WMo4Ge3 (I4/mcm)

This crystal was built from WMo4Si3 (I4/mcm; itself a constructed crystal) by replacing Si by Ge.

VASP relaxed the cell in r2SCAN, with PBE PAW potentials (Ge_d, Mo_sv, W_sv), a 520 eV cutoff, Gaussian smearing of 0.1 eV. That geometry also served for BEEF-vdW (VASP). A copy was also relaxed with PBEsol (VASP) and the machine-learned potential PET-MAD-S 1.6.

Computing times, on virtual CPUs of a shared Intel Xeon server
Method | k-points | One run
r2SCAN (VASP) | 7×7×7 | 3.2 min on 16 CPUs
PBEsol (VASP) | 7×7×7 | 2.9 min on 8 CPUs
BEEF-vdW (VASP) | 7×7×7 | 4.4 min on 8 CPUs
PET-MAD-S 1.6 | n/a | under 1 s on 1 CPU
One run is the wall time to compute the 16-atom cell from scratch, at fixed geometry with those k-points, plus any analysis of its bands, orbitals and charges, which differs between methods.

BEEF-vdW is a GGA with nonlocal correlation for dispersion forces, fitted with surface chemistry in mind. The density of states is a broadened average over interpolated bands, and can be 20% or more from the value at the Fermi level itself.

The crystal is tetragonal (I4/mcm). Its primitive cell in extended XYZ format, in Å:
16
Lattice="-4.9174 4.9174 2.5011 4.9174 -4.9174 2.5011 4.9174 4.9174 -2.5011" pbc="T T T"
Ge 0 0 3.752
Ge 0 0 1.251
Ge 6.578 1.661 0
Ge -1.661 3.257 2.501
Ge 3.257 1.661 2.501
Ge 1.661 3.257 0
Mo 0.75 2.263 2.501
Mo 4.167 2.654 0
Mo 2.654 5.668 0
Mo 2.263 -0.75 2.501
Mo 0.75 7.571 0
Mo 4.167 -2.654 2.501
Mo 2.654 4.167 2.501
Mo 2.263 0.75 0
W 4.917 0 1.251
W 0 4.917 1.251

Method | Formation energy (eV/atom) | Volume per atom (Å³) | Bulk modulus (GPa) | Density of states within 0.4 eV of E_F (states/eV per atom)
r2SCAN | −0.053 | 15.12 | n/a | 0.65
PBEsol | −0.120 | 14.89 | n/a | 0.69
PET-MAD-S 1.6 | −0.052 | 15.06 | 202 | n/a
BEEF-vdW | n/a | n/a | n/a | 0.71

It has no band gap in r2SCAN, and the states at the Fermi level are mainly Mo d.

At 0 K, PET-MAD-S 1.6 finds no imaginary vibration at the zone centre.